Relaxed structures from a DFT study of these cases:
- the reaction C4H10O3P* + H2O → BuPO3H2 + OH* at a full inhibitor layer of butylphosphonic acid (bound by BuPO3H2 + OH* → PC4H10O3* + H2O; 3.4 per nm²) on amorphous TiO2 with 4.1 OH per nm²
- H2O adsorbed on a full inhibitor layer of butylphosphonic acid (bound by BuPO3H2 + OH* → PC4H10O3* + H2O; 3.4 per nm²) on amorphous TiO2 with 4.1 OH per nm²

They can include metastable forms and reference structures, such as a clean host or a free molecule. Learned potentials proposed many of the starting structures, and made any amorphous part.

A slab (C20H53O86P5Ti36), relaxed in r2SCAN+rVV10 with the first 47 atoms held:
200
Lattice="13 0 0 -6.5 11.2583 0 0 0 32.5" pbc="T T F"
O 7.145 3.862 6
O -3.152 5.491 6.403
O 4.19 3.112 6.476
O 3.922 0.177 6.751
Ti 8.773 4.061 6.781
O -2.293 8.465 6.923
O 9.6 2.466 7.042
Ti 5.65 3.967 7.07
Ti -2.344 6.75 7.476
Ti 3.905 1.723 7.724
O 5.365 5.664 7.66
Ti -2.189 10.043 7.885
O -0.652 6.258 7.987
Ti 9.406 1.253 8.396
O 8.118 4.448 8.43
O 4.618 8.38 8.356
O 4.009 11.092 8.418
O 5.609 2.754 8.466
O 7.615 0.843 8.588
O 2.293 1.978 8.579
O -0.467 9.516 8.633
O -3.709 9.711 8.83
Ti 5.281 6.845 9.042
O 4.681 0.531 9.054
O -3.212 6.684 9.059
O 7.301 7.459 9.077
O 1.489 4.777 9.332
O 6.505 10.214 9.358
Ti 4.756 9.804 9.48
Ti 6.247 1.338 9.596
Ti 8.244 5.801 9.605
Ti 0.101 5.889 9.558
Ti -5.105 9.102 9.731
O 9.809 2.031 9.945
O 3.756 6.204 9.909
Ti 1.299 1.832 10.098
Ti 0.307 9.35 10.187
O 2.165 9.78 10.227
O -0.526 1.768 10.281
O 6.402 5.481 10.282
O 0.693 7.411 10.531
Ti 2.87 4.807 10.566
O -1.097 5.112 10.661
O 4.293 3.589 10.766
O 5.373 8.192 10.752
O -0.17 11.157 10.923
O 1.778 0.325 10.963
O 6.784 2.577 11.109
O 8.887 5.012 11.141
Ti 10.991 1.414 11.198
O 1.827 3.084 11.335
O -1.356 8.968 11.348
O 4.371 10.717 11.255
Ti 5.814 4.265 11.448
O -4.438 8.812 11.444
Ti -2.461 4.948 11.819
Ti 2.665 10.116 11.904
O 10.715 3.058 12.123
O 2.011 5.539 12.105
O 8.82 0.694 12.191
O 4.734 5.663 12.317
Ti 1.535 7.31 12.271
O 3.134 8.194 12.348
Ti -2.887 8.579 12.296
Ti 5.09 7.598 12.413
O 0.949 9.314 12.417
O -2.539 6.767 12.477
Ti 2.202 0.095 12.745
Ti 7.48 1.796 12.686
Ti -0.697 10.335 12.745
O -2.666 10.513 12.852
O 6.825 7.162 12.966
O 11.923 1.17 13.093
Ti 1.978 3.398 13.205
O 6.267 0.722 13.431
O 6.307 3.991 13.384
O 5.435 9.174 13.477
O 2.315 1.66 13.589
O -5.508 10.452 13.725
Ti -1.355 3.04 13.796
O 0.35 3.715 13.85
O -2.123 4.793 13.753
O 0.434 6.841 13.768
H 0.381 5.885 13.956
O -3.784 8.217 14.039
Ti 7.341 8.524 14.007
O 8.391 2.619 14.108
Ti 4.797 5.087 14.137
Ti 5.272 10.905 14.131
O 3.296 4.118 14.234
O -0.886 9.18 14.228
Ti -3.008 6.426 14.375
O 4.379 6.867 14.464
O 3.472 10.835 14.475
O 8.544 5.486 14.948
Ti 7.357 4.109 15.142
H 4.694 0.26 15.187
O 10.946 2.451 15.307
O 1.565 8.769 15.329
Ti -0.187 7.965 15.381
O -1.8 6.977 15.526
O 5.948 5.271 15.641
Ti 9.223 1.903 15.683
O 6.772 8.088 15.674
O 6.117 2.636 15.799
H -4.327 11.168 15.839
O 5.827 11.196 15.892
O 7.679 0.628 15.97
Ti 2.721 9.865 16.045
Ti 5.204 7.306 16.076
C 4.899 0.31 16.255
O 0.617 6.122 16.414
O 4.116 8.79 16.352
P 6.356 1.296 16.476
O 8.551 3.266 16.521
H 3.47 1.896 16.576
H -2.205 4.823 16.639
H -1.387 10.558 16.601
O 0.562 3.631 16.773
C 2.465 0.013 16.888
H 2.402 6.082 16.878
O 10.131 0.509 16.984
C 3.695 0.909 16.992
O 3.376 5.965 17.011
H -3.051 9.322 17.014
H 0.032 2.808 17.124
P 11.698 0.433 17.242
O -0.347 8.678 17.188
P 0.086 5.002 17.299
H 1.634 0.528 17.38
H -4.747 9.294 17.443
C -3.838 9.896 17.511
C -1.68 4.91 17.59
H 8.766 6.111 17.615
O -0.734 1.727 17.72
O 1.837 9.827 17.832
H 3.945 1.052 18.047
O 6.46 1.453 18.033
O 5.394 6.826 17.953
H -1.791 3.938 18.089
H -2.003 7.002 18.051
H 6.376 9.895 18.218
H 5.14 4.023 18.27
P 0.625 9.033 18.329
H 7.365 1.664 18.423
P 4.108 6.128 18.437
C -2.259 6.023 18.465
H 4.656 9.701 18.457
C 5.465 10.432 18.5
H 9.334 1.248 18.599
C 9.223 5.922 18.592
H -3.568 9.987 18.569
H 9.06 2.746 18.698
H 2.834 3.291 18.729
O 0.723 5.152 18.737
H 8.944 4.896 18.861
H 0.733 6.101 19.006
O 1.093 7.734 19.038
H -0.955 10.65 19.024
O 8.8 1.9 19.088
C 4.571 4.524 19.061
H 2.154 7.467 19.19
O 3.302 6.911 19.428
H -4.033 7.909 19.409
H -1.805 5.964 19.461
C 3.43 3.645 19.576
H 7.57 6.862 19.639
C 8.661 6.884 19.629
C -0.324 9.933 19.551
H 2.365 1.082 19.836
H 4.734 1.946 19.813
H -0.08 0.476 19.928
H 5.281 4.745 19.868
C 5.604 11.007 19.909
H -0.987 9.176 19.987
H 7.499 0.246 20.191
H 11.199 0.303 20.184
H 2.752 4.237 20.196
C 3.95 2.457 20.381
H 9.022 6.636 20.631
H 6.723 9.315 20.612
C 0.493 10.645 20.633
C 2.838 1.48 20.738
H 2.29 9.45 20.658
H 5.008 9.22 20.95
C 5.86 9.909 20.934
H 3.215 0.635 21.32
H 2.057 1.97 21.325
H 4.43 2.828 21.294
C 1.525 9.79 21.363
H -0.215 11.054 21.363
H 1.053 8.885 21.758
H 9.18 0.21 22.097
C 6.113 10.472 22.326
H -5.999 11.109 22.332
C 2.195 10.569 22.486
H 5.271 11.079 22.663
H 2.955 9.969 22.989
H 6.266 9.678 23.059
H 1.466 10.886 23.236

A slab (C20H53O86P5Ti36), relaxed in r2SCAN+rVV10 with the first 47 atoms held:
200
Lattice="13 0 0 -6.5 11.2583 0 0 0 32.5" pbc="T T F"
O 7.145 3.862 6
O -3.152 5.491 6.403
O 4.19 3.112 6.476
O 3.922 0.177 6.751
Ti 8.773 4.061 6.781
O -2.293 8.465 6.923
O 9.6 2.466 7.042
Ti 5.65 3.967 7.07
Ti -2.344 6.75 7.476
Ti 3.905 1.723 7.724
O 5.365 5.664 7.66
Ti -2.189 10.043 7.885
O -0.652 6.258 7.987
Ti 9.406 1.253 8.396
O 8.118 4.448 8.43
O 4.618 8.38 8.356
O 4.009 11.092 8.418
O 5.609 2.754 8.466
O 7.615 0.843 8.588
O 2.293 1.978 8.579
O -0.467 9.516 8.633
O -3.709 9.711 8.83
Ti 5.281 6.845 9.042
O 4.681 0.531 9.054
O -3.212 6.684 9.059
O 7.301 7.459 9.077
O 1.489 4.777 9.332
O 6.505 10.214 9.358
Ti 4.756 9.804 9.48
Ti 6.247 1.338 9.596
Ti 8.244 5.801 9.605
Ti 0.101 5.889 9.558
Ti -5.105 9.102 9.731
O 9.809 2.031 9.945
O 3.756 6.204 9.909
Ti 1.299 1.832 10.098
Ti 0.307 9.35 10.187
O 2.165 9.78 10.227
O -0.526 1.768 10.281
O 6.402 5.481 10.282
O 0.693 7.411 10.531
Ti 2.87 4.807 10.566
O -1.097 5.112 10.661
O 4.293 3.589 10.766
O 5.373 8.192 10.752
O -0.17 11.157 10.923
O 1.778 0.325 10.963
O 6.785 2.576 11.109
O 8.886 5.013 11.141
Ti 10.991 1.416 11.198
O 1.827 3.084 11.336
O -1.357 8.968 11.348
O 4.371 10.718 11.256
Ti 5.815 4.264 11.447
O -4.435 8.812 11.443
Ti -2.461 4.949 11.819
Ti 2.664 10.118 11.903
O 10.716 3.061 12.123
O 2.013 5.54 12.105
O 8.819 0.695 12.187
O 4.738 5.662 12.319
Ti 1.536 7.31 12.271
O 3.134 8.194 12.347
Ti -2.886 8.579 12.299
Ti 5.09 7.599 12.414
O 0.949 9.314 12.417
O -2.538 6.768 12.479
Ti 2.202 0.095 12.745
Ti 7.48 1.799 12.688
Ti -0.696 10.335 12.744
O -2.666 10.514 12.853
O 6.825 7.165 12.969
O 11.923 1.175 13.091
Ti 1.98 3.398 13.206
O 6.27 0.721 13.432
O 6.311 3.987 13.383
O 5.429 9.175 13.48
O 2.314 1.66 13.59
O -5.51 10.451 13.72
Ti -1.352 3.043 13.797
O -2.121 4.794 13.753
O 0.443 6.839 13.776
O 0.353 3.719 13.853
H 0.39 5.884 13.963
O -3.787 8.216 14.042
Ti 7.339 8.527 14.011
O 8.399 2.614 14.109
Ti 4.801 5.085 14.138
Ti 5.265 10.909 14.127
O 3.301 4.114 14.232
O -0.891 9.175 14.225
Ti -3.009 6.425 14.377
O 4.376 6.865 14.462
O 3.465 10.854 14.48
O 8.546 5.482 14.95
Ti 7.359 4.105 15.143
H 4.696 0.248 15.176
O 10.953 2.458 15.313
O 1.557 8.784 15.331
Ti -0.19 7.963 15.381
O -1.799 6.972 15.529
O 5.951 5.261 15.64
Ti 9.236 1.897 15.681
O 6.763 8.097 15.677
O 6.13 2.622 15.796
H -4.323 11.154 15.843
O 5.829 11.218 15.876
O 7.689 0.614 15.966
Ti 5.185 7.328 16.073
Ti 2.702 9.886 16.051
C 4.9 0.302 16.245
O 4.107 8.813 16.343
O 0.623 6.114 16.425
P 6.363 1.281 16.47
H 3.478 1.9 16.541
O 8.558 3.26 16.523
H -1.398 10.55 16.597
H -2.199 4.83 16.653
O 0.562 3.622 16.789
C 2.466 0.026 16.889
H 2.395 6.084 16.87
O 10.138 0.511 16.991
C 3.7 0.919 16.974
O 3.372 5.98 17.002
H 0.038 2.8 17.144
H -3.059 9.335 17.075
P 11.703 0.42 17.243
O -0.348 8.667 17.189
P 0.092 4.996 17.313
H 1.635 0.557 17.364
H -4.757 9.328 17.498
C -1.675 4.912 17.605
H 8.79 6.165 17.608
C -3.846 9.926 17.552
O -0.719 1.702 17.744
O 1.825 9.827 17.844
O 5.384 6.848 17.945
H 3.951 1.081 18.026
O 6.458 1.43 18.026
H 6.207 9.677 17.971
H -1.794 3.942 18.105
H -1.968 7.007 18.073
H 5.144 4.045 18.234
P 0.611 9.037 18.337
H 7.351 1.676 18.428
P 4.103 6.14 18.43
C 5.492 10.355 18.441
H 8.949 2.81 18.532
C -2.246 6.031 18.479
C 9.233 5.959 18.589
H 4.569 9.783 18.561
H -3.581 10.046 18.608
H 9.325 1.345 18.723
O 0.735 5.144 18.75
H 2.868 3.276 18.773
H 8.931 4.937 18.848
C 4.594 4.54 19.042
H 0.734 6.087 19.03
H -0.98 10.659 18.971
O 8.744 2.037 19.08
O 1.075 7.748 19.071
H 2.131 7.479 19.2
O 3.292 6.911 19.424
H -3.98 7.942 19.432
H -1.806 5.958 19.48
C -0.371 9.945 19.527
C 3.484 3.648 19.598
H 7.588 6.933 19.617
C 8.679 6.923 19.628
H 0.386 0.204 19.667
H 4.828 1.978 19.798
H 5.328 4.771 19.825
C 6.006 10.828 19.799
H 2.485 1.069 19.921
H -1.054 9.194 19.944
H 11.179 1.234 20.09
H 7.501 0.205 20.199
H 2.817 4.233 20.235
C 4.058 2.479 20.393
H 6.334 9.942 20.354
C 11.46 0.317 20.617
H 9.011 6.649 20.633
C 0.4 10.663 20.636
H 4.056 10.958 20.688
C 2.983 1.483 20.802
H 2.12 9.386 20.9
H 4.566 2.869 21.282
H -0.339 11.159 21.276
H 3.396 0.65 21.375
H 2.215 1.962 21.414
C 1.295 9.782 21.501
H 0.734 8.91 21.854
C 11.958 0.671 22.01
H -0.153 1.302 21.952
H 8.875 0.199 22.351
H 11.203 1.212 22.582
H 5.724 11.031 22.572
C 1.854 10.558 22.686
H 2.561 9.959 23.262
H 1.054 10.874 23.36

A slab (C20H51O85P5Ti36), relaxed in r2SCAN+rVV10 with the first 47 atoms held:
197
Lattice="13 0 0 -6.5 11.2583 0 0 0 32.5" pbc="T T F"
O 7.145 3.862 6
O -3.152 5.491 6.403
O 4.19 3.112 6.476
O 3.922 0.177 6.751
Ti 8.773 4.061 6.781
O -2.293 8.465 6.923
O 9.6 2.466 7.042
Ti 5.65 3.967 7.07
Ti -2.344 6.75 7.476
Ti 3.905 1.723 7.724
O 5.365 5.664 7.66
Ti -2.189 10.043 7.885
O -0.652 6.258 7.987
Ti 9.406 1.253 8.396
O 8.118 4.448 8.43
O 4.618 8.38 8.356
O 4.009 11.092 8.418
O 5.609 2.754 8.466
O 7.615 0.843 8.588
O 2.293 1.978 8.579
O -0.467 9.516 8.633
O -3.709 9.711 8.83
Ti 5.281 6.845 9.042
O 4.681 0.531 9.054
O -3.212 6.684 9.059
O 7.301 7.459 9.077
O 1.489 4.777 9.332
O 6.505 10.214 9.358
Ti 4.756 9.804 9.48
Ti 6.247 1.338 9.596
Ti 8.244 5.801 9.605
Ti 0.101 5.889 9.558
Ti -5.105 9.102 9.731
O 9.809 2.031 9.945
O 3.756 6.204 9.909
Ti 1.299 1.832 10.098
Ti 0.307 9.35 10.187
O 2.165 9.78 10.227
O -0.526 1.768 10.281
O 6.402 5.481 10.282
O 0.693 7.411 10.531
Ti 2.87 4.807 10.566
O -1.097 5.112 10.661
O 4.293 3.589 10.766
O 5.373 8.192 10.752
O -0.17 11.157 10.923
O 1.778 0.325 10.963
O 6.786 2.575 11.108
O 8.885 5.013 11.14
Ti 10.99 1.417 11.198
O 1.824 3.083 11.337
O -1.357 8.97 11.349
O 4.373 10.72 11.261
Ti 5.817 4.26 11.44
O -4.449 8.811 11.448
Ti -2.461 4.949 11.816
Ti 2.665 10.117 11.917
O 10.702 3.06 12.128
O 1.998 5.537 12.103
O 8.808 0.699 12.186
O 4.713 5.643 12.309
Ti 1.529 7.307 12.274
O 3.133 8.185 12.344
Ti -2.89 8.579 12.29
Ti 5.087 7.575 12.402
O 0.947 9.317 12.418
O -2.539 6.77 12.47
Ti 2.198 0.092 12.746
Ti 7.476 1.802 12.692
Ti -0.699 10.339 12.741
O -2.67 10.51 12.854
O 6.827 7.122 12.954
O 11.915 1.179 13.097
Ti 1.959 3.394 13.207
O 6.25 0.732 13.422
O 6.317 4.005 13.367
O 5.463 9.137 13.452
O 2.301 1.656 13.592
O -2.119 4.802 13.747
O -5.517 10.444 13.715
Ti -1.378 3.038 13.806
O 0.404 6.835 13.757
O 0.333 3.703 13.862
H 0.332 5.879 13.935
O -3.78 8.216 14.031
Ti 7.34 8.499 13.978
O 8.384 2.621 14.125
Ti 4.784 5.071 14.125
Ti 5.285 10.882 14.086
O 3.28 4.111 14.232
O -0.881 9.198 14.24
Ti -3.002 6.43 14.371
O 3.477 10.739 14.364
O 4.378 6.847 14.451
O 8.548 5.476 14.946
Ti 7.353 4.12 15.121
H 4.657 0.139 15.271
O 10.886 2.493 15.319
O 1.577 8.714 15.293
Ti -0.183 7.971 15.377
O -1.803 6.98 15.524
O 5.94 5.271 15.64
Ti 9.184 1.914 15.729
O 6.031 2.627 15.671
O 6.796 8.061 15.656
O 5.8 11.208 15.846
O 7.618 0.634 15.922
H -4.371 11.19 15.905
Ti 2.76 9.814 15.975
Ti 5.237 7.268 16.056
C 4.87 0.299 16.329
O 4.155 8.769 16.298
P 6.309 1.328 16.395
O 0.608 6.112 16.43
H 3.458 1.919 16.55
O 8.435 3.249 16.567
H -2.212 4.838 16.635
O 0.542 3.619 16.811
H -1.394 10.584 16.757
C 2.424 0.069 16.949
O 10.08 0.473 16.876
H 2.376 6.085 16.874
C 3.666 0.952 17.018
O 3.352 5.97 17.011
H -0.01 2.805 17.138
H -3.15 9.355 17.121
P 11.634 0.418 17.195
O -0.337 8.697 17.19
P 0.068 5 17.319
H 1.6 0.615 17.421
C -1.699 4.911 17.593
H 8.743 6.092 17.611
H -4.832 9.403 17.609
C -3.901 9.973 17.622
O -0.809 1.705 17.699
O 1.908 9.754 17.762
O 5.379 6.831 17.944
O 6.486 1.634 17.956
H 6.028 9.628 18
H 3.91 1.148 18.067
H 7.179 2.304 18.072
H -1.83 3.937 18.08
H -2.036 7.002 18.061
H 5.095 4.04 18.25
P 0.666 9.052 18.303
P 4.085 6.148 18.43
C 5.364 10.381 18.43
C -2.287 6.019 18.469
C 9.197 5.894 18.588
H 4.404 9.883 18.585
H -3.593 10.092 18.667
H 2.822 3.296 18.812
H 8.939 4.857 18.834
O 0.702 5.159 18.759
H 0.704 6.107 19.027
H -0.806 10.795 18.958
C 4.559 4.549 19.06
O 1.065 7.763 19.077
H 2.117 7.484 19.208
O 3.287 6.935 19.423
H -4.109 7.871 19.421
H -1.837 5.959 19.467
C -0.156 10.105 19.497
H 0.407 0.076 19.598
C 3.446 3.671 19.629
H 7.524 6.783 19.643
C 8.614 6.835 19.632
H 7.909 0.295 19.749
H 4.788 2.002 19.841
H 5.301 4.778 19.835
C 5.922 10.887 19.758
H 2.452 1.084 19.966
H -0.8 9.448 20.092
H 11.79 0.432 20.151
H 2.786 4.268 20.264
C 4.016 2.505 20.432
H 6.64 8.955 20.357
C 0.816 10.891 20.386
H 8.98 6.591 20.632
H 2.409 9.448 20.592
C 2.946 1.506 20.845
C 6.023 9.757 20.775
H 5.029 9.322 20.93
H 6.72 0.279 21.04
C 1.755 10.042 21.237
H 4.523 2.9 21.32
H 3.368 0.68 21.421
H 2.172 1.98 21.455
H 9.72 0.343 21.58
H 1.174 9.324 21.825
H -5.385 10.62 21.964
C 6.606 10.224 22.101
C 2.612 10.901 22.158
H 5.997 11.019 22.539
H 8.493 0.229 22.842
H 6.662 9.408 22.825
H 3.289 10.29 22.757

A slab (C16H42O83P4Ti36), relaxed in r2SCAN+rVV10 with the first 47 atoms held:
181
Lattice="13 0 0 -6.5 11.2583 0 0 0 32.5" pbc="T T F"
O 7.145 3.862 6
O -3.152 5.491 6.403
O 4.19 3.112 6.476
O 3.922 0.177 6.751
Ti 8.773 4.061 6.781
O -2.293 8.465 6.923
O 9.6 2.466 7.042
Ti 5.65 3.967 7.07
Ti -2.344 6.75 7.476
Ti 3.905 1.723 7.724
O 5.365 5.664 7.66
Ti -2.189 10.043 7.885
O -0.652 6.258 7.987
Ti 9.406 1.253 8.396
O 8.118 4.448 8.43
O 4.618 8.38 8.356
O 4.009 11.092 8.418
O 5.609 2.754 8.466
O 7.615 0.843 8.588
O 2.293 1.978 8.579
O -0.467 9.516 8.633
O -3.709 9.711 8.83
Ti 5.281 6.845 9.042
O 4.681 0.531 9.054
O -3.212 6.684 9.059
O 7.301 7.459 9.077
O 1.489 4.777 9.332
O 6.505 10.214 9.358
Ti 4.756 9.804 9.48
Ti 6.247 1.338 9.596
Ti 8.244 5.801 9.605
Ti 0.101 5.889 9.558
Ti -5.105 9.102 9.731
O 9.809 2.031 9.945
O 3.756 6.204 9.909
Ti 1.299 1.832 10.098
Ti 0.307 9.35 10.187
O 2.165 9.78 10.227
O -0.526 1.768 10.281
O 6.402 5.481 10.282
O 0.693 7.411 10.531
Ti 2.87 4.807 10.566
O -1.097 5.112 10.661
O 4.293 3.589 10.766
O 5.373 8.192 10.752
O -0.17 11.157 10.923
O 1.778 0.325 10.963
O 6.776 2.569 11.118
O 8.881 5.019 11.144
Ti 10.989 1.43 11.199
O 1.848 3.076 11.333
O 4.382 10.723 11.282
Ti 5.816 4.253 11.44
O -4.431 8.805 11.438
O -1.382 8.973 11.356
Ti -2.467 4.972 11.822
Ti 2.654 10.149 11.917
O 10.7 3.078 12.119
O 2.025 5.548 12.096
O 8.791 0.728 12.151
O 4.728 5.633 12.325
Ti 1.543 7.313 12.25
O 3.138 8.199 12.331
Ti -2.904 8.581 12.334
Ti 5.065 7.566 12.389
O 0.948 9.314 12.412
O -2.564 6.772 12.509
Ti 2.151 0.047 12.748
Ti 7.449 1.798 12.715
Ti -0.711 10.293 12.756
O -2.701 10.509 12.893
O 6.78 7.096 13.018
O 11.94 1.209 13.074
Ti 1.956 3.352 13.197
O 6.266 0.681 13.449
O 6.296 3.938 13.386
O 5.391 9.078 13.522
O 2.18 1.611 13.61
O 0.322 3.794 13.743
O 0.379 6.81 13.691
O -5.587 10.379 13.675
Ti -1.359 3.073 13.779
O -2.163 4.803 13.762
H 0.39 5.852 13.888
Ti 5.289 10.883 14.016
O 8.397 2.612 14.135
Ti 4.779 5.018 14.135
O -3.85 8.188 14.069
Ti 7.261 8.441 14.093
O 3.31 4.018 14.221
O -0.933 9.086 14.184
O 3.456 10.817 14.271
Ti -3.06 6.418 14.408
O 4.223 6.785 14.481
O 8.495 5.46 14.979
Ti 7.318 4.078 15.164
O 1.49 8.832 15.223
O 10.951 2.546 15.325
Ti -0.187 7.831 15.342
H -1.529 10.95 15.461
O -1.864 6.99 15.574
Ti 9.263 1.968 15.716
O 5.871 5.15 15.662
O 6.671 7.997 15.748
O 6.099 2.483 15.762
H -4.009 10.699 15.794
O 5.819 11.218 15.755
O 7.76 0.563 15.892
Ti 2.611 10.006 15.85
Ti 4.942 7.409 16.016
O 0.569 5.999 16.13
O 4.041 8.95 16.218
H 3.569 1.596 16.351
C 5.087 0.068 16.478
P 6.448 1.197 16.472
O 0.593 3.496 16.508
O 8.472 3.252 16.59
H -2.101 4.785 16.777
C -3.889 10.99 16.843
O 10.154 0.533 16.862
H 0.086 2.705 16.944
C 3.779 0.71 16.956
H 1.697 0.265 17.115
P 11.704 0.412 17.132
P 0.245 4.882 17.1
H -1.131 10.472 17.096
O -0.114 8.379 17.254
H -2.884 9.13 17.391
O -0.661 1.657 17.649
O 4.207 6.673 17.599
H -4.621 9.102 17.623
C -1.457 4.809 17.658
H 4.288 5.725 17.748
C -3.737 9.739 17.7
O 1.899 9.88 17.709
H 6.061 9.573 17.789
H 3.884 1.045 17.993
O 6.697 1.468 18.023
H 7.316 2.208 18.13
H -1.548 3.824 18.13
H 9.02 5.895 18.13
H 2.817 7.312 18.104
H -1.737 6.888 18.181
P 1.018 8.756 18.216
C 5.471 10.33 18.313
O 1.134 5.006 18.399
H 4.504 9.874 18.539
C -1.891 5.904 18.627
H 1.374 5.939 18.593
O 1.927 7.507 18.564
H -3.601 10.004 18.755
C 9.643 5.759 19.022
H -5.872 11.255 19.341
H 9.459 4.735 19.368
H -1.266 5.854 19.527
H -0.637 9.812 19.471
C 6.191 10.751 19.592
H -3.595 7.78 19.766
C 0.253 9.242 19.757
H 7.058 8.815 19.894
H 12.092 0.227 20.139
C -3.76 6.753 20.102
H 1.471 10.973 20.126
H -0.101 8.333 20.254
H 8.187 6.656 20.369
H 3.016 9.035 20.398
C 6.477 9.54 20.472
H 5.533 9.042 20.721
C 1.15 10.082 20.673
H -3.171 6.603 21.011
C 2.369 9.35 21.223
H -4.814 10.371 21.511
H 0.537 10.432 21.509
H 2.047 8.429 21.722
C 7.227 9.902 21.745
H 3.534 11.117 21.691
C 3.161 10.219 22.19
H 7.427 9.021 22.357
H 6.655 10.609 22.351
H 4.021 9.684 22.597
H 2.539 10.54 23.029

A slab (C16H42O83P4Ti36), relaxed in r2SCAN+rVV10 with the first 47 atoms held:
181
Lattice="13 0 0 -6.5 11.2583 0 0 0 32.5" pbc="T T F"
O 7.145 3.862 6
O -3.152 5.491 6.403
O 4.19 3.112 6.476
O 3.922 0.177 6.751
Ti 8.773 4.061 6.781
O -2.293 8.465 6.923
O 9.6 2.466 7.042
Ti 5.65 3.967 7.069
Ti -2.344 6.75 7.476
Ti 3.905 1.723 7.724
O 5.365 5.664 7.66
Ti -2.189 10.043 7.885
O -0.652 6.258 7.987
Ti 9.406 1.253 8.396
O 8.118 4.448 8.43
O 4.618 8.38 8.356
O 4.009 11.092 8.418
O 5.609 2.754 8.466
O 7.615 0.843 8.588
O 2.293 1.978 8.579
O -0.467 9.516 8.633
O -3.709 9.711 8.83
Ti 5.281 6.845 9.042
O 4.681 0.531 9.054
O -3.212 6.684 9.059
O 7.301 7.459 9.077
O 1.489 4.777 9.332
O 6.505 10.214 9.358
Ti 4.756 9.804 9.48
Ti 6.247 1.338 9.596
Ti 8.244 5.801 9.605
Ti 0.102 5.889 9.558
Ti -5.104 9.102 9.731
O 9.808 2.031 9.945
O 3.756 6.204 9.909
Ti 1.299 1.832 10.098
Ti 0.307 9.35 10.187
O 2.165 9.78 10.227
O -0.526 1.768 10.281
O 6.402 5.481 10.282
O 0.693 7.411 10.531
Ti 2.87 4.807 10.566
O -1.097 5.112 10.661
O 4.293 3.589 10.766
O 5.373 8.192 10.752
O -0.17 11.157 10.923
O 1.778 0.325 10.963
O 6.775 2.57 11.117
O 8.881 5.02 11.144
Ti 10.988 1.429 11.199
O 1.848 3.076 11.333
O 4.382 10.723 11.281
Ti 5.816 4.254 11.441
O -4.432 8.806 11.438
O -1.382 8.972 11.357
Ti -2.467 4.972 11.821
Ti 2.654 10.149 11.916
O 8.792 0.727 12.15
O 10.701 3.078 12.118
O 2.025 5.548 12.095
O 4.729 5.635 12.327
Ti 1.543 7.313 12.25
O 3.138 8.199 12.332
Ti -2.904 8.581 12.333
Ti 5.064 7.568 12.39
O 0.948 9.313 12.412
O -2.565 6.772 12.508
Ti 2.151 0.048 12.748
Ti 7.45 1.797 12.712
Ti -0.711 10.293 12.757
O -2.702 10.509 12.894
O 6.78 7.099 13.02
O 11.941 1.209 13.073
Ti 1.958 3.354 13.197
O 6.268 0.68 13.449
O 6.297 3.941 13.386
O 5.388 9.082 13.524
O 2.184 1.613 13.61
O 0.325 3.793 13.747
O 0.382 6.81 13.694
O -5.586 10.381 13.678
Ti -1.358 3.074 13.778
O -2.161 4.804 13.761
H 0.395 5.852 13.892
Ti 5.288 10.885 14.02
O 8.398 2.611 14.132
Ti 4.78 5.022 14.138
O -3.85 8.189 14.07
Ti 7.262 8.445 14.094
O 3.312 4.021 14.22
O -0.933 9.086 14.185
O 3.455 10.825 14.278
Ti -3.061 6.418 14.407
O 4.225 6.787 14.485
O 8.498 5.459 14.978
Ti 7.319 4.077 15.162
O 1.488 8.836 15.226
O 10.953 2.545 15.323
Ti -0.189 7.831 15.343
H -1.551 10.976 15.452
O -1.865 6.992 15.573
Ti 9.265 1.965 15.712
O 5.875 5.147 15.663
O 6.671 8.003 15.749
O 6.1 2.482 15.759
H -4.038 10.75 15.809
O 5.819 11.22 15.759
O 7.758 0.562 15.89
Ti 2.606 10.012 15.854
Ti 4.943 7.42 16.02
O 0.566 6.002 16.134
O 4.037 8.957 16.223
H 3.576 1.619 16.391
C 5.08 0.074 16.474
P 6.446 1.197 16.469
O 0.598 3.502 16.518
O 8.473 3.248 16.587
H -2.103 4.773 16.747
O 10.152 0.536 16.866
H 0.089 2.71 16.95
C -3.897 11.016 16.862
C 3.784 0.72 16.977
P 11.703 0.415 17.136
P 0.236 4.887 17.104
H -1.139 10.465 17.075
H 1.7 0.296 17.16
O -0.117 8.376 17.256
H -2.903 9.135 17.357
C -1.473 4.803 17.639
O 4.229 6.682 17.607
H -4.637 9.118 17.61
O -0.663 1.661 17.652
C -3.747 9.746 17.69
O 1.89 9.886 17.713
H 4.337 5.738 17.769
H 6.066 9.58 17.799
H 3.905 1.035 18.019
O 6.696 1.467 18.02
H 8.994 5.882 18.032
H 7.318 2.205 18.126
H -1.564 3.817 18.108
H 2.815 7.328 18.115
H -1.77 6.88 18.167
P 1.011 8.76 18.219
C 5.468 10.335 18.318
O 1.105 5.019 18.414
H 4.502 9.873 18.536
C -1.937 5.892 18.602
H 1.361 5.951 18.597
O 1.926 7.514 18.571
H -3.595 9.986 18.748
C 9.585 5.737 18.944
H 9.395 4.708 19.269
H 0.612 0.011 19.359
H -1.341 5.835 19.521
H -0.672 9.775 19.472
C 6.175 10.76 19.602
H -3.687 7.746 19.71
C 0.238 9.238 19.759
H 7.045 8.827 19.914
C -3.863 6.714 20.021
H 12.068 0.234 20.144
H 1.388 11.016 20.111
H 8.072 6.61 20.24
H -0.084 8.321 20.265
H 3.013 9.145 20.367
C 6.459 9.553 20.487
H 5.516 9.052 20.734
C 1.11 10.114 20.663
H -3.314 6.55 20.952
C 2.364 9.434 21.199
H -4.835 10.389 21.528
H 0.492 10.441 21.506
H 3.45 11.254 21.649
H 2.087 8.502 21.706
C 7.205 9.921 21.761
C 3.132 10.339 22.153
H 7.404 9.042 22.378
H 6.631 10.631 22.362
H 4.023 9.846 22.543
H 2.511 10.629 23.004
